Relaxed structures from a DFT study of an O vacancy holding one H in amorphous In-Ga oxide (In:Ga = 1:1)

They can include metastable forms and reference structures, such as a clean host or a free molecule. Learned potentials proposed many of the starting structures, and made any amorphous part.

A periodic cell (Ga36HIn36O107, charge +1), relaxed in HSE06:
180
Lattice="13.1439 0 0 0 13.1439 0 0 0 13.1439" pbc="T T T"
O 5.743 7.479 0.203
In 10.474 7.476 0.164
O 3.753 12.748 0.182
Ga 4.357 3.105 0.251
O 13.039 4.06 0.252
Ga 12.788 9.97 0.445
In 2.733 10.745 0.44
O 12.757 0.943 0.517
O 9.698 5.582 0.511
Ga 7.972 0.523 0.672
In 7.421 6.16 0.778
O 12.298 6.576 0.821
In 8.071 10.166 0.825
O 11.442 11.489 0.92
O 8.697 8.128 1.063
In 11.161 4.135 1.158
In 0.888 2.501 1.336
O 3.379 7.525 1.349
O 0.948 11.191 1.351
O 7.245 1.973 1.63
O 7.952 12.15 1.788
Ga 12.016 13.013 1.843
Ga 7.952 3.747 1.857
In 3.692 0.61 1.96
O 4.498 2.6 1.977
In 5.263 8.518 1.965
O 9.646 3.146 2.147
O 12.412 9.094 2.058
O 4.204 10.539 2.102
O 10.384 0.471 2.617
O 1.847 1.025 2.6
O 6.889 9.7 2.603
O 12.258 2.75 2.694
O 1.798 3.836 2.737
O 6.746 6.954 2.735
In 12.24 7.231 2.863
O 5.361 0.308 3.081
O 9.604 10.053 3.149
In 6.168 11.601 3.069
O 4.159 5.435 3.238
In 2.701 7.061 3.25
In 8.453 8.233 3.237
In 0.269 10.498 3.206
Ga 6.009 2.099 3.263
O 11.449 5.266 3.262
O 12.776 12.466 3.447
Ga 10.606 2.164 3.506
O 6.833 3.935 3.507
O 1.989 9.255 3.635
In 9.401 12.06 3.556
Ga 3.325 3.859 3.737
Ga 5.957 5.593 3.698
O 0.804 6.453 3.738
Ga 3.578 10.247 3.835
In 0.134 4.359 3.867
O 4.394 8.345 3.935
O 10.391 7.487 3.991
In 1.263 0.23 4.424
O 4.576 2.721 4.492
Ga 10.174 5.557 4.623
O 2.665 11.78 4.586
O 9.712 3.505 4.741
O 7.259 1.855 4.819
O 8.323 5.67 4.828
O 5.125 10.791 4.832
O 7.539 12.035 4.773
O 12.681 9.476 4.902
In 10.588 9.461 4.967
O 10.933 1.323 5.211
Ga 7.896 3.674 5.188
O 8.276 8.693 5.298
O 10.455 11.559 5.314
O 2.476 4.359 5.413
O 5.744 6.126 5.439
O 12.822 3.353 5.566
In 1.391 8.952 5.61
O 2.809 7.276 5.68
Ga 4.647 7.604 5.661
Ga 6.994 0.375 5.838
O 2.252 1.466 5.829
In 6.907 10.204 5.847
Ga 4.066 1.812 5.975
Ga 11.449 12.917 6.017
O 5.141 0.333 6.171
O 0.166 12.856 6.179
In 7.535 6.886 6.309
O 10.756 5.321 6.352
In 3.803 11.776 6.422
In 10.952 3.056 6.49
Ga 2.544 5.735 6.655
O 5.918 8.428 6.683
In 1.299 3.184 6.759
O 2.747 9.986 6.837
O 7.264 4.134 6.953
O 10.724 8.919 7.019
O 0.815 8.285 7.447
O 7.733 13.096 7.51
O 9.239 2.259 7.574
O 4.06 2.646 7.639
O 4.076 5.847 7.63
Ga 0.989 0.233 7.739
O 1.162 5.129 7.678
O 7.766 10.057 7.746
O 5.385 11.19 7.686
O 11.006 0.008 7.827
Ga 12.265 8.553 7.926
In 5.37 4.311 8.026
Ga 9.207 9.011 8.042
O 8.702 7.163 8.05
O 2.845 12.998 8.075
O 0.601 1.961 8.268
In 10.521 5.615 8.324
Ga 2.41 8.905 8.357
Ga 9.309 0.528 8.469
Ga 8.199 3.411 8.531
O 11.53 3.729 8.475
Ga 6.392 12.414 8.61
In 5.865 9.407 8.672
O 4.115 8.385 8.826
O 12.093 6.878 8.879
Ga 3.874 1.24 8.967
O 0.42 12.249 9.049
O 5.674 0.834 9.208
Ga 0.633 5.917 9.336
O 6.063 6.138 9.379
O 11.98 9.66 9.353
In 11.596 11.742 9.362
Ga 12.697 2.841 9.544
O 6.588 3.339 9.491
O 9.023 4.787 9.495
Ga 4.104 6.601 9.467
O 2.127 7.021 9.464
O 9.523 12.02 9.592
O 1.869 9.796 9.848
O 9.157 9.121 9.89
O 8.856 1.546 10.107
In 7.923 7.218 10.112
O 6.735 11.395 10.13
In 2.16 11.781 10.096
O 4.028 4.763 10.163
O 2.795 1.962 10.263
O 0.581 4.25 10.271
O 6.486 8.695 10.518
Ga 8.467 10.778 10.453
In 11.649 8.154 10.728
O 3.951 12.672 10.659
O 11.996 1.598 10.767
In 6.706 1.591 10.895
In 5.965 4.75 11.063
In 2.449 3.854 11.155
O 10.065 6.864 11.176
O 0.172 6.874 11.266
In 2.004 8.235 11.27
Ga 10.161 1.733 11.449
O 11.822 12.132 11.431
O 3.961 7.388 11.468
In 9.325 4.863 11.631
O 1.525 13.036 11.689
Ga 3.205 0.898 11.839
O 7.532 5.997 11.769
Ga 12.951 0.386 11.903
O 4.88 2.042 11.997
O 7.446 3.306 11.975
Ga 5.344 8.764 11.986
O 3.947 10.088 11.994
In 5.4 11.786 11.954
O 9.037 10.837 12.239
O 10.42 3.316 12.267
O 6.868 0.119 12.382
O 11.456 9.141 12.523
O 2.204 5.528 12.595
Ga 10.432 11.943 12.609
O 1.236 9.432 12.707
O 9.64 0.514 12.811
Ga 0.37 5.757 12.817
H 7.241 3.171 12.908
O 2.541 2.517 12.967
O 4.888 4.817 12.97
O 6.29 10.169 12.959
Ga 3.855 6.391 13.098

A periodic cell (Ga36HIn36O107, charge +1), relaxed in r2SCAN:
180
Lattice="13.1439 0 0 0 13.1439 0 0 0 13.1439" pbc="T T T"
O 4.963 4.966 0.058
O 3.621 12.651 0.106
O 5.664 7.647 0.167
Ga 4.636 3.065 0.341
O 0.146 3.973 0.263
Ga 12.796 10.063 0.294
In 10.657 7.777 0.417
In 2.724 10.714 0.427
O 12.793 0.934 0.541
H 5.058 1.378 0.481
Ga 7.929 0.471 0.624
In 7.291 6.483 0.604
O 8.751 5.079 0.839
O 12.045 6.253 0.837
In 8.009 10.199 0.832
O 11.403 11.467 0.926
Ga 8.379 3.278 1.094
O 8.719 8.138 1.059
In 11.451 4.102 1.247
O 3.332 7.632 1.34
O 0.873 11.178 1.292
In 1.032 2.413 1.404
O 7.31 1.908 1.679
In 3.901 0.726 1.815
O 12.289 8.912 1.803
O 7.934 12.145 1.795
Ga 12.042 12.978 1.837
O 9.935 2.937 1.95
In 5.199 8.629 1.967
O 4.18 10.613 2.108
O 4.522 2.903 2.212
O 10.432 0.407 2.638
O 2.025 0.935 2.574
O 6.701 6.943 2.618
O 6.876 9.72 2.63
O 1.864 3.822 2.734
O 12.424 2.657 2.8
In 12.28 7.215 3.009
O 9.601 10.013 3.132
In 0.137 10.392 3.079
In 6.185 11.683 3.128
O 5.408 0.423 3.178
Ga 6.078 2.241 3.331
O 11.583 5.196 3.314
O 4.142 5.517 3.266
In 2.72 7.09 3.259
In 8.388 8.187 3.257
O 12.82 12.398 3.435
Ga 10.698 2.101 3.494
O 6.869 3.999 3.453
Ga 3.454 3.827 3.642
Ga 5.955 5.582 3.642
O 1.949 9.308 3.572
In 9.434 12.03 3.586
O 0.857 6.434 3.782
O 10.343 7.414 3.909
Ga 3.565 10.3 3.853
In 0.294 4.301 4.002
O 4.373 8.428 3.957
In 1.317 0.214 4.396
O 9.76 3.506 4.63
Ga 10.197 5.494 4.558
O 4.678 2.862 4.692
O 12.606 9.147 4.654
O 2.672 11.762 4.661
O 8.358 5.713 4.764
O 5.15 10.834 4.845
O 7.593 12.062 4.814
O 7.329 1.913 4.859
In 10.517 9.381 4.98
Ga 7.926 3.749 5.065
O 10.852 1.26 5.217
O 8.293 8.688 5.321
O 10.534 11.482 5.332
O 2.368 4.353 5.355
O 5.75 6.187 5.371
O 12.863 3.199 5.629
In 1.369 8.989 5.556
O 2.791 7.311 5.669
Ga 4.638 7.632 5.675
Ga 7.054 0.431 5.869
O 2.299 1.417 5.879
In 6.922 10.225 5.893
Ga 4.109 1.82 6.048
Ga 11.462 12.895 6.04
O 5.208 0.355 6.24
O 0.179 12.868 6.158
O 10.807 5.284 6.292
In 7.518 6.803 6.32
In 10.96 3.019 6.466
In 3.83 11.804 6.458
Ga 2.492 5.732 6.588
O 5.923 8.438 6.706
In 1.356 3.139 6.843
O 2.738 9.989 6.829
O 7.325 4.313 6.916
O 10.745 8.853 7.019
O 0.783 8.285 7.38
O 7.799 13.117 7.534
O 9.236 2.33 7.566
O 4.038 5.837 7.557
Ga 1.009 0.226 7.73
O 4.06 2.613 7.749
O 1.122 5.128 7.658
O 5.449 11.212 7.681
O 11.02 0.045 7.848
O 7.814 10.033 7.8
In 5.373 4.306 7.998
O 8.717 7.121 8.018
Ga 12.275 8.543 7.972
Ga 9.233 8.957 8.056
O 2.864 12.973 8.125
In 10.554 5.584 8.258
Ga 2.373 8.889 8.323
O 0.643 1.93 8.373
Ga 9.347 0.584 8.51
Ga 8.245 3.549 8.488
O 11.554 3.72 8.472
Ga 6.461 12.437 8.639
In 5.857 9.418 8.688
O 4.086 8.391 8.816
O 12.064 6.863 8.925
O 0.405 12.172 8.968
Ga 3.944 1.169 9.113
O 5.776 0.84 9.319
Ga 0.611 5.862 9.328
O 5.982 6.108 9.306
Ga 4.027 6.597 9.403
O 2.058 7.024 9.421
O 11.94 9.63 9.384
In 11.582 11.727 9.373
O 6.704 3.413 9.487
Ga 12.663 2.824 9.603
O 9.059 4.917 9.553
O 9.504 11.944 9.582
O 1.788 9.744 9.819
O 9.212 8.962 9.93
In 7.813 7.062 10.005
In 2.139 11.72 10.043
O 8.974 1.562 10.118
O 3.89 4.822 10.124
O 6.727 11.311 10.115
O 0.575 4.242 10.318
O 2.874 1.964 10.397
Ga 8.471 10.678 10.439
O 6.51 8.648 10.513
O 3.893 12.746 10.618
In 11.442 8.094 10.722
O 11.917 1.616 10.81
In 6.943 1.735 10.933
In 5.771 4.73 11.081
In 1.933 8.172 11.249
In 2.452 3.839 11.262
O 0.087 6.882 11.319
O 3.934 7.398 11.452
O 11.821 12.077 11.451
O 1.387 12.97 11.623
Ga 10.047 1.964 11.664
O 7.423 5.879 11.698
O 10.056 6.847 11.675
O 5.35 2.819 11.782
In 9.309 4.856 11.765
Ga 12.843 0.413 11.904
Ga 2.961 0.785 11.901
Ga 5.27 8.831 11.896
O 3.911 10.149 11.858
In 5.369 11.832 11.889
O 9 10.817 12.237
O 6.819 0.147 12.331
O 8.288 2.873 12.334
O 10.818 3.583 12.261
O 11.459 9.29 12.398
O 2.19 5.593 12.58
Ga 10.398 11.938 12.593
O 1.26 9.412 12.695
Ga 0.32 5.687 12.754
O 9.651 0.508 12.859
O 2.737 2.429 13.003
O 6.223 10.218 12.954
Ga 3.816 6.439 13.132

A periodic cell (Ga36HIn36O107, charge +1), relaxed in HSE06:
180
Lattice="13.1439 0 0 0 13.1439 0 0 0 13.1439" pbc="T T T"
O 4.96 4.987 0.05
O 3.595 12.66 0.112
O 5.686 7.682 0.175
Ga 4.627 3.087 0.335
O 0.13 3.979 0.272
Ga 12.814 10.047 0.314
In 10.661 7.773 0.418
In 2.732 10.719 0.427
H 5.026 1.377 0.453
Ga 7.915 0.466 0.623
O 12.816 0.929 0.553
In 7.29 6.502 0.597
O 8.709 5.076 0.816
In 7.988 10.203 0.798
O 12.037 6.255 0.864
O 11.435 11.477 0.914
Ga 8.391 3.27 1.067
O 8.732 8.154 1.053
In 11.446 4.102 1.248
O 0.897 11.139 1.317
In 1.032 2.428 1.408
O 3.348 7.601 1.36
O 7.318 1.913 1.667
In 3.898 0.744 1.803
O 12.305 8.907 1.825
O 7.942 12.135 1.788
Ga 12.063 12.973 1.846
O 9.932 2.959 1.961
In 5.197 8.61 1.983
O 4.176 10.579 2.102
O 4.532 2.914 2.199
O 2.04 0.969 2.59
O 6.719 6.944 2.623
O 6.876 9.725 2.595
O 10.46 0.401 2.66
O 1.863 3.836 2.732
O 12.421 2.682 2.791
In 12.266 7.218 3.027
O 5.421 0.409 3.127
In 0.149 10.379 3.095
In 6.196 11.678 3.125
In 8.402 8.216 3.237
O 9.613 10.018 3.161
Ga 6.077 2.235 3.327
O 11.578 5.211 3.337
O 4.149 5.514 3.305
In 2.725 7.072 3.261
O 12.861 12.387 3.427
Ga 10.706 2.11 3.497
O 6.851 3.994 3.487
Ga 3.457 3.818 3.635
O 1.952 9.313 3.607
In 9.442 12.028 3.583
Ga 5.968 5.589 3.656
O 0.857 6.45 3.773
O 10.335 7.422 3.923
Ga 3.567 10.302 3.852
In 0.291 4.316 3.982
O 4.36 8.419 3.955
In 1.343 0.202 4.394
O 9.752 3.503 4.639
Ga 10.187 5.492 4.573
O 4.655 2.817 4.669
O 12.606 9.147 4.668
O 2.711 11.781 4.66
O 8.354 5.699 4.785
O 5.167 10.82 4.831
O 7.598 12.057 4.806
O 7.321 1.897 4.854
In 10.524 9.389 4.994
Ga 7.917 3.735 5.077
O 10.881 1.278 5.222
O 2.371 4.326 5.348
O 8.28 8.696 5.295
O 10.55 11.492 5.317
O 5.766 6.207 5.381
O 12.838 3.256 5.614
In 1.365 8.945 5.562
O 2.804 7.292 5.692
Ga 4.642 7.641 5.663
Ga 7.041 0.42 5.864
O 2.287 1.42 5.885
In 6.926 10.226 5.879
Ga 4.099 1.807 6.05
Ga 11.467 12.902 6.04
O 0.184 12.882 6.15
O 5.197 0.336 6.22
O 10.764 5.286 6.316
In 7.534 6.848 6.289
In 10.95 3.031 6.461
In 3.83 11.792 6.463
Ga 2.525 5.693 6.574
O 5.916 8.457 6.689
In 1.317 3.13 6.812
O 2.731 9.979 6.807
O 7.317 4.25 6.918
O 10.723 8.863 7.037
O 0.764 8.311 7.394
O 7.785 13.128 7.534
O 9.267 2.322 7.593
O 1.138 5.115 7.632
O 4.042 5.765 7.572
Ga 1.009 0.222 7.725
O 4.106 2.588 7.749
O 5.426 11.218 7.702
O 11.015 0.016 7.846
O 7.792 10.033 7.777
In 5.405 4.274 7.994
O 8.675 7.133 8.016
Ga 12.252 8.534 7.985
Ga 9.207 8.963 8.074
O 2.86 12.973 8.123
In 10.567 5.568 8.279
Ga 2.373 8.895 8.311
O 0.645 1.929 8.359
Ga 9.35 0.569 8.51
Ga 8.252 3.535 8.49
O 11.579 3.723 8.457
Ga 6.464 12.433 8.643
In 5.829 9.417 8.662
O 4.077 8.352 8.771
O 12.075 6.848 8.935
O 0.398 12.159 8.953
Ga 3.948 1.166 9.115
O 5.771 0.82 9.347
Ga 0.631 5.84 9.287
O 5.966 6.078 9.31
Ga 4.014 6.57 9.38
O 2.049 7.018 9.424
O 11.916 9.608 9.405
In 11.581 11.714 9.376
O 6.716 3.406 9.494
O 9.073 4.905 9.544
Ga 12.673 2.825 9.594
O 9.51 11.917 9.558
O 1.829 9.756 9.813
O 9.151 8.959 9.937
In 7.757 7.077 9.978
In 2.12 11.736 10.043
O 8.97 1.531 10.127
O 6.737 11.317 10.116
O 3.882 4.841 10.177
O 0.587 4.245 10.298
O 2.905 1.977 10.407
Ga 8.471 10.687 10.449
O 6.44 8.636 10.474
O 3.871 12.74 10.624
O 11.923 1.655 10.828
In 11.493 8.072 10.754
In 6.942 1.734 10.937
In 5.776 4.736 11.084
In 1.928 8.185 11.238
In 2.442 3.843 11.265
O 0.105 6.903 11.363
O 11.799 12.12 11.436
O 3.904 7.424 11.483
O 1.373 13.003 11.595
Ga 10.031 1.973 11.667
O 7.431 5.906 11.679
O 10.107 6.838 11.692
O 5.39 2.843 11.804
In 9.305 4.877 11.757
Ga 12.834 0.436 11.908
Ga 2.954 0.791 11.903
Ga 5.256 8.843 11.898
O 3.917 10.168 11.879
In 5.362 11.843 11.869
O 9.02 10.826 12.24
O 6.802 0.153 12.334
O 8.294 2.873 12.317
O 10.787 3.595 12.28
O 11.477 9.276 12.419
O 2.179 5.57 12.607
Ga 10.405 11.954 12.605
O 1.267 9.44 12.669
Ga 0.32 5.697 12.783
O 9.643 0.515 12.868
O 6.246 10.239 12.893
O 2.728 2.447 12.996
Ga 3.791 6.433 13.126
